Relaxed structures: I4/mmm NbPd3(001) on P63/mmc Ta2AlC(0001)

5 cells of NbPd3(001) on 9 of Ta2AlC(0001), with [110] along [1-100]; the film is strained by +0.2% and −3.6% in the plane and +1.8% along its normal. The learned potential PET-MAD placed the film on the substrate, for up to three pairs of terminations. DFT then relaxed up to 6 Å on each side of the interface, with the rest of the substrate held and the rest of the film rigid, and the same atoms of each slab alone.

The interface (18 Al, 18 C, 15 Nb, 45 Pd and 36 Ta atoms), relaxed in r2SCAN+rVV10:
132
Lattice="0 5.3137 0 -13.8053 -2.6568 0 0 0 38.4" pbc="T T F"
Al -10.737 -0.891 7.15
Al -7.669 -0.891 7.15
Al -12.271 1.766 7.15
Al -9.203 1.766 7.15
Al -6.135 1.766 7.15
Al -3.067 1.766 7.15
Al 0 1.766 7.15
Al -4.601 4.423 7.15
Al -1.534 4.423 7.15
Ta -12.273 -1.77 9.375
Ta -9.205 -1.77 9.375
Ta -10.739 0.887 9.375
Ta -7.671 0.887 9.375
Ta -4.603 0.887 9.375
Ta -1.535 0.887 9.375
Ta -6.137 3.543 9.375
Ta -3.069 3.543 9.375
Ta -0.002 3.543 9.375
C -12.271 0 10.627
C -9.203 0 10.627
C -6.135 0 10.627
C -3.067 0 10.627
C 0.001 0 10.627
C -10.737 2.657 10.627
C -7.669 2.657 10.627
C -4.601 2.657 10.627
C -1.533 2.657 10.627
Ta -10.738 -0.886 11.895
Ta -7.67 -0.886 11.895
Ta -4.602 -0.886 11.895
Ta -12.271 1.771 11.895
Ta -9.204 1.771 11.895
Ta -6.136 1.771 11.895
Ta -3.068 1.771 11.895
Ta 0 1.771 11.895
Ta -1.534 4.428 11.895
Al -12.271 -1.771 14.114
Al -9.204 -1.771 14.114
Al -10.738 0.886 14.114
Al -7.67 0.886 14.114
Al -4.602 0.886 14.114
Al -1.534 0.886 14.114
Al -6.136 3.542 14.114
Al -3.068 3.542 14.114
Al 0 3.542 14.114
Ta -10.737 -0.887 16.344
Ta -7.667 -0.876 16.339
Ta -12.273 1.764 16.349
Ta -9.206 1.78 16.338
Ta -6.136 1.772 16.343
Ta -3.068 1.773 16.338
Ta 0.001 1.774 16.337
Ta -1.534 4.435 16.341
Ta -4.6 4.421 16.351
C -12.285 0.005 17.603
C -9.227 0 17.59
C -6.149 -0.006 17.614
C -3.08 -0.007 17.618
C -13.79 2.649 17.615
C -10.722 2.65 17.613
C -7.646 2.658 17.587
C -4.588 2.664 17.605
C -1.535 2.66 17.575
Ta -12.239 -1.789 18.831
Ta -7.712 0.89 18.843
Ta -4.63 0.871 18.829
Ta -1.529 0.889 18.824
Ta -9.159 3.547 18.845
Ta -10.771 0.852 18.872
Ta -6.105 3.509 18.876
Ta -3.049 3.522 18.884
Ta -0.022 3.523 18.881
Pd -12.628 -0.453 21.104
Pd -7.17 -0.542 21.07
Pd -9.761 2.122 21.07
Pd -4.302 2.205 21.111
Pd -1.554 4.788 21.081
Nb -9.916 -0.526 21.347
Nb -4.36 -0.509 21.315
Nb -12.563 2.147 21.319
Nb -7.011 2.131 21.348
Nb -1.566 2.169 21.355
Pd -11.232 -1.842 23.297
Pd -11.221 0.824 23.321
Pd -8.456 0.808 23.28
Pd -5.694 0.814 23.298
Pd -2.944 0.824 23.268
Pd -0.179 0.824 23.27
Pd -8.47 3.464 23.284
Pd -5.706 3.482 23.319
Pd -2.944 3.49 23.313
Pd -0.176 3.488 23.307
Nb -12.61 -0.508 25.327
Pd -9.843 -0.512 25.337
Nb -7.091 -0.508 25.327
Pd -4.32 -0.5 25.345
Nb -9.835 2.147 25.327
Pd -7.083 2.145 25.337
Nb -4.316 2.149 25.327
Pd -1.56 2.148 25.332
Pd -12.606 2.156 25.345
Nb -1.56 4.815 25.326
Pd -11.224 -1.834 27.354
Pd -11.224 0.823 27.354
Pd -8.463 0.823 27.354
Pd -5.702 0.823 27.354
Pd -2.941 0.823 27.354
Pd -0.18 0.823 27.354
Pd -8.463 3.48 27.354
Pd -5.702 3.479 27.354
Pd -2.941 3.48 27.354
Pd -0.18 3.479 27.354
Pd -12.606 -0.504 29.39
Nb -9.841 -0.505 29.399
Pd -7.084 -0.504 29.39
Nb -4.319 -0.505 29.399
Nb -12.602 2.152 29.399
Pd -9.845 2.153 29.39
Nb -7.08 2.152 29.399
Pd -4.323 2.153 29.39
Nb -1.557 2.152 29.399
Pd -1.562 4.809 29.39
Pd -11.223 -1.832 31.295
Pd -11.223 0.824 31.296
Pd -8.461 0.824 31.295
Pd -5.701 0.824 31.296
Pd -2.939 0.824 31.295
Pd -0.179 0.824 31.296
Pd -8.462 3.481 31.296
Pd -5.7 3.481 31.295
Pd -2.94 3.481 31.296
Pd -0.178 3.481 31.295

The strained slab of I4/mmm NbPd3(001) alone (15 Nb and 45 Pd atoms), relaxed in r2SCAN+rVV10:
60
Lattice="0 5.3137 0 -13.8053 -2.6568 0 0 0 23.04" pbc="T T F"
Pd -12.607 -0.519 6.507
Nb -9.841 -0.52 6.532
Pd -7.085 -0.519 6.507
Nb -4.319 -0.52 6.532
Nb -12.602 2.137 6.532
Pd -9.846 2.138 6.507
Nb -7.08 2.136 6.532
Pd -4.324 2.138 6.507
Nb -1.558 2.136 6.532
Pd -1.563 4.795 6.507
Pd -11.225 -1.848 8.528
Pd -11.224 0.809 8.526
Pd -8.463 0.809 8.528
Pd -5.702 0.809 8.526
Pd -2.941 0.809 8.528
Pd -0.18 0.809 8.526
Pd -8.463 3.465 8.526
Pd -5.702 3.466 8.528
Pd -2.941 3.466 8.526
Pd -0.18 3.466 8.528
Nb -12.605 -0.52 10.582
Pd -9.844 -0.52 10.563
Nb -7.083 -0.52 10.582
Pd -4.322 -0.52 10.563
Pd -12.605 2.137 10.563
Nb -9.844 2.137 10.582
Pd -7.083 2.137 10.563
Nb -4.322 2.137 10.582
Pd -1.561 2.137 10.563
Nb -1.561 4.794 10.582
Pd -11.225 -1.849 12.586
Pd -11.224 0.808 12.587
Pd -8.464 0.808 12.586
Pd -5.702 0.808 12.587
Pd -2.942 0.808 12.586
Pd -0.18 0.808 12.587
Pd -8.463 3.465 12.587
Pd -5.702 3.465 12.586
Pd -2.941 3.465 12.587
Pd -0.18 3.465 12.586
Pd -12.606 -0.519 14.623
Nb -9.841 -0.519 14.632
Pd -7.084 -0.519 14.623
Nb -4.319 -0.519 14.632
Nb -12.602 2.137 14.632
Pd -9.845 2.138 14.623
Nb -7.08 2.137 14.632
Pd -4.323 2.138 14.623
Nb -1.558 2.137 14.632
Pd -1.562 4.795 14.623
Pd -11.223 -1.847 16.528
Pd -11.224 0.81 16.529
Pd -8.462 0.81 16.528
Pd -5.702 0.81 16.529
Pd -2.94 0.81 16.528
Pd -0.18 0.81 16.529
Pd -8.463 3.466 16.529
Pd -5.701 3.467 16.528
Pd -2.941 3.466 16.529
Pd -0.179 3.467 16.528

The interface (18 Al, 18 C, 15 Nb, 45 Pd and 36 Ta atoms), relaxed in r2SCAN+rVV10:
132
Lattice="0 5.3137 0 -13.8053 -2.6568 0 0 0 38.4" pbc="T T F"
Al -10.737 -0.891 7.176
Al -7.669 -0.891 7.176
Al -12.271 1.766 7.176
Al -9.203 1.766 7.176
Al -6.135 1.766 7.176
Al -3.067 1.766 7.176
Al 0 1.766 7.176
Al -4.601 4.423 7.176
Al -1.534 4.423 7.176
Ta -12.273 -1.77 9.401
Ta -9.205 -1.77 9.401
Ta -10.739 0.887 9.401
Ta -7.671 0.887 9.401
Ta -4.603 0.887 9.401
Ta -1.535 0.887 9.401
Ta -6.137 3.543 9.401
Ta -3.069 3.543 9.401
Ta -0.002 3.543 9.401
C -12.271 0 10.653
C -9.203 0 10.653
C -6.135 0 10.653
C -3.067 0 10.653
C 0.001 0 10.653
C -10.737 2.657 10.653
C -7.669 2.657 10.653
C -4.601 2.657 10.653
C -1.533 2.657 10.653
Ta -10.738 -0.886 11.921
Ta -7.67 -0.886 11.921
Ta -4.602 -0.886 11.921
Ta -12.271 1.771 11.921
Ta -9.204 1.771 11.921
Ta -6.136 1.771 11.921
Ta -3.068 1.771 11.921
Ta 0 1.771 11.921
Ta -1.534 4.428 11.921
Al -12.271 -1.771 14.14
Al -9.204 -1.771 14.14
Al -10.738 0.886 14.14
Al -7.67 0.886 14.14
Al -4.602 0.886 14.14
Al -1.534 0.886 14.14
Al -6.136 3.542 14.14
Al -3.068 3.542 14.14
Al 0 3.542 14.14
Ta -13.8 -0.892 16.366
Ta -10.745 -0.883 16.384
Ta -7.669 -0.887 16.353
Ta -4.592 -0.881 16.384
Ta -12.257 1.774 16.381
Ta -9.215 1.771 16.378
Ta -6.123 1.773 16.379
Ta -3.081 1.772 16.381
Ta -1.536 4.421 16.363
C -12.253 0 17.64
C -9.201 0.004 17.611
C -6.135 0.004 17.61
C -3.082 0.001 17.637
C -7.669 2.648 17.637
C -1.52 2.651 17.623
C -0.012 5.308 17.621
C -10.751 2.659 17.675
C -4.587 2.659 17.676
Ta -9.192 -1.767 18.824
Ta -13.781 0.873 18.837
Ta -1.554 0.868 18.838
Ta -6.147 3.548 18.827
Ta -12.331 -1.775 18.889
Ta -7.667 0.848 18.862
Ta -10.698 0.868 18.932
Ta -4.636 0.866 18.935
Ta -3.009 3.543 18.88
Pd -9.052 -0.477 21.131
Pd -6.231 -0.475 21.136
Pd -3.523 -0.466 21.149
Pd -11.774 2.173 21.132
Pd -9.061 2.151 21.076
Pd -6.222 2.153 21.075
Pd -3.514 2.173 21.127
Pd -0.733 2.163 21.097
Pd -0.745 4.821 21.103
Pd -11.764 -0.469 21.151
Pd -13.219 -1.807 23.095
Nb -10.414 -1.81 23.148
Nb -7.64 0.849 23.132
Nb -13.135 0.851 23.148
Pd -10.376 0.855 23.139
Pd -4.906 0.859 23.141
Nb -2.151 0.851 23.147
Pd -7.647 3.494 23.069
Nb -4.872 3.505 23.147
Pd -2.065 3.505 23.091
Pd -11.784 -0.482 25.162
Pd -9.015 -0.482 25.163
Pd -6.269 -0.482 25.165
Pd -3.501 -0.481 25.16
Pd -11.789 2.178 25.163
Pd -9.018 2.178 25.169
Pd -6.268 2.18 25.168
Pd -3.495 2.179 25.165
Pd -0.737 2.178 25.17
Pd -0.743 4.835 25.171
Nb -13.166 -1.807 27.169
Pd -10.403 -1.806 27.214
Nb -10.405 0.85 27.169
Nb -4.883 0.85 27.169
Pd -13.164 0.85 27.214
Pd -7.641 0.85 27.214
Pd -2.119 0.85 27.214
Nb -7.644 3.507 27.169
Pd -4.88 3.507 27.214
Nb -2.122 3.507 27.169
Pd -11.783 -0.478 29.244
Pd -9.023 -0.479 29.242
Pd -6.261 -0.478 29.244
Pd -3.501 -0.479 29.242
Pd -11.784 2.178 29.242
Pd -9.022 2.178 29.244
Pd -6.262 2.178 29.242
Pd -3.5 2.178 29.244
Pd -0.74 2.178 29.242
Pd -0.739 4.835 29.244
Pd -13.168 -1.805 31.248
Nb -10.4 -1.808 31.218
Nb -13.161 0.849 31.218
Nb -7.639 0.849 31.218
Nb -2.116 0.849 31.218
Pd -10.406 0.852 31.248
Pd -4.884 0.852 31.248
Pd -7.645 3.509 31.248
Nb -4.877 3.506 31.218
Pd -2.123 3.509 31.248

The strained slab of I4/mmm NbPd3(001) alone (15 Nb and 45 Pd atoms), relaxed in r2SCAN+rVV10:
60
Lattice="0 5.3137 0 -13.8053 -2.6568 0 0 0 23.04" pbc="T T F"
Pd -11.784 -0.476 6.507
Pd -9.023 -0.476 6.504
Pd -6.262 -0.476 6.507
Pd -3.501 -0.476 6.504
Pd -11.784 2.181 6.504
Pd -9.023 2.181 6.507
Pd -6.262 2.181 6.504
Pd -3.501 2.181 6.507
Pd -0.74 2.181 6.504
Pd -0.74 4.838 6.507
Pd -13.165 -1.804 8.402
Nb -10.404 -1.805 8.411
Nb -13.165 0.852 8.411
Pd -10.404 0.852 8.402
Nb -7.643 0.852 8.411
Pd -4.882 0.852 8.402
Nb -2.12 0.852 8.411
Pd -7.643 3.509 8.402
Nb -4.882 3.509 8.411
Pd -2.121 3.509 8.402
Pd -11.784 -0.476 10.46
Pd -9.023 -0.476 10.457
Pd -6.262 -0.476 10.46
Pd -3.501 -0.476 10.457
Pd -11.784 2.181 10.457
Pd -9.023 2.181 10.46
Pd -6.262 2.181 10.457
Pd -3.501 2.181 10.46
Pd -0.74 2.181 10.457
Pd -0.74 4.837 10.46
Nb -13.166 -1.805 12.45
Nb -10.405 0.852 12.45
Nb -4.883 0.852 12.45
Nb -7.644 3.508 12.45
Nb -2.122 3.509 12.45
Pd -10.403 -1.805 12.495
Pd -13.164 0.852 12.495
Pd -7.642 0.852 12.495
Pd -2.12 0.852 12.495
Pd -4.881 3.509 12.495
Pd -11.783 -0.477 14.524
Pd -9.023 -0.477 14.523
Pd -6.261 -0.477 14.524
Pd -3.501 -0.477 14.523
Pd -11.784 2.18 14.523
Pd -9.022 2.18 14.524
Pd -6.262 2.18 14.523
Pd -3.5 2.18 14.524
Pd -0.74 2.18 14.523
Pd -0.739 4.837 14.524
Pd -13.168 -1.803 16.529
Nb -10.4 -1.806 16.498
Nb -13.161 0.851 16.498
Pd -10.407 0.854 16.529
Nb -7.639 0.851 16.498
Pd -4.885 0.854 16.529
Nb -2.117 0.851 16.498
Pd -7.646 3.511 16.529
Nb -4.878 3.508 16.498
Pd -2.123 3.511 16.529

The interface (18 Al, 18 C, 15 Nb, 45 Pd and 36 Ta atoms), relaxed in r2SCAN+rVV10:
132
Lattice="0 5.3137 0 -13.8053 -2.6568 0 0 0 38.4" pbc="T T F"
Ta -13.801 -0.884 7.224
Ta -10.733 -0.884 7.224
Ta -7.665 -0.884 7.224
Ta -4.597 -0.884 7.224
Ta -12.267 1.773 7.224
Ta -9.199 1.773 7.224
Ta -6.131 1.773 7.224
Ta -3.063 1.773 7.224
Ta -1.53 4.43 7.224
C -12.266 0 8.505
C -9.198 0 8.505
C -6.13 0 8.505
C -3.062 0 8.505
C -13.8 2.657 8.505
C -10.732 2.657 8.505
C -7.664 2.657 8.505
C -4.596 2.657 8.505
C -1.528 2.657 8.505
Ta -12.268 -1.771 9.766
Ta -9.2 -1.77 9.766
Ta -13.802 0.886 9.766
Ta -10.734 0.886 9.766
Ta -7.666 0.886 9.766
Ta -4.598 0.886 9.766
Ta -1.53 0.886 9.766
Ta -6.132 3.543 9.766
Ta -3.064 3.543 9.766
Al -10.738 -0.886 11.973
Al -7.67 -0.886 11.973
Al -4.602 -0.886 11.973
Al -12.271 1.771 11.973
Al -9.204 1.771 11.973
Al -6.136 1.771 11.973
Al -3.068 1.771 11.973
Al 0 1.771 11.973
Al -1.534 4.428 11.973
Ta -12.272 -1.768 14.183
Ta -9.189 -1.765 14.193
Ta -10.735 0.891 14.18
Ta -7.657 0.892 14.218
Ta -4.616 0.892 14.216
Ta -1.538 0.891 14.179
Ta -3.085 3.548 14.191
Ta 0.001 3.545 14.185
Ta -6.136 3.552 14.231
C -13.787 -2.646 15.436
C -12.287 0.01 15.438
C -10.732 2.656 15.431
C -1.537 2.657 15.429
C -9.202 -0.002 15.453
C -6.134 0.003 15.513
C -3.067 -0.002 15.451
C -7.658 2.668 15.484
C -4.611 2.668 15.483
Ta -10.76 -0.882 16.657
Ta -12.25 1.777 16.707
Ta -9.203 1.774 16.678
Ta -3.063 1.774 16.675
Ta -0.017 1.777 16.705
Ta -1.507 4.433 16.656
Ta -7.69 -0.875 16.756
Ta -4.575 -0.875 16.756
Ta -6.133 1.777 16.772
Al -12.435 -1.769 18.916
Al -10.609 0.77 18.925
Al -1.666 0.772 18.923
Al -13.643 0.888 18.917
Al -9.424 3.465 18.888
Al -2.85 3.466 18.885
Al -6.126 3.572 18.954
Al -7.662 0.905 19.059
Al -4.608 0.913 19.055
Pd -11.205 -0.833 20.823
Pd -1.09 4.47 20.819
Pd -9.275 1.908 20.855
Pd -3.01 1.914 20.852
Pd -6.151 -0.631 21.086
Nb -0.254 1.849 21.202
Nb -12.033 1.852 21.202
Nb -8.654 -0.718 21.321
Nb -6.135 1.976 21.29
Nb -3.643 4.601 21.315
Pd -10.312 0.575 23.148
Pd -1.979 0.575 23.143
Pd -10.278 3.222 23.175
Pd -2.015 3.222 23.178
Pd -13.034 -2.081 23.272
Pd -13.064 0.576 23.269
Pd -7.529 0.645 23.296
Pd -4.761 0.645 23.299
Pd -7.515 3.261 23.284
Pd -4.777 3.262 23.284
Nb -0.654 4.572 25.25
Nb -11.64 -0.743 25.251
Pd -8.928 -0.721 25.255
Nb -6.147 -0.717 25.297
Pd -11.664 1.91 25.266
Nb -8.937 1.938 25.259
Pd -6.146 1.941 25.31
Nb -3.354 1.937 25.259
Pd -0.627 1.911 25.266
Pd -3.365 4.592 25.256
Pd -13.049 -2.057 27.286
Pd -13.049 0.6 27.285
Pd -10.288 0.6 27.286
Pd -7.527 0.6 27.285
Pd -4.766 0.6 27.286
Pd -2.005 0.6 27.285
Pd -10.288 3.257 27.285
Pd -7.527 3.257 27.286
Pd -4.766 3.257 27.285
Pd -2.004 3.257 27.286
Pd -11.67 -0.727 29.322
Nb -8.904 -0.728 29.331
Pd -6.148 -0.727 29.322
Nb -11.665 1.929 29.331
Pd -8.909 1.93 29.322
Nb -6.143 1.929 29.331
Pd -3.386 1.93 29.322
Nb -0.621 1.929 29.331
Nb -3.382 4.586 29.331
Pd -0.625 4.587 29.322
Pd -13.048 -2.055 31.227
Pd -13.047 0.602 31.227
Pd -10.287 0.601 31.227
Pd -7.525 0.602 31.227
Pd -4.765 0.602 31.227
Pd -2.003 0.602 31.227
Pd -10.286 3.258 31.227
Pd -7.526 3.258 31.227
Pd -4.764 3.259 31.227
Pd -2.004 3.258 31.227
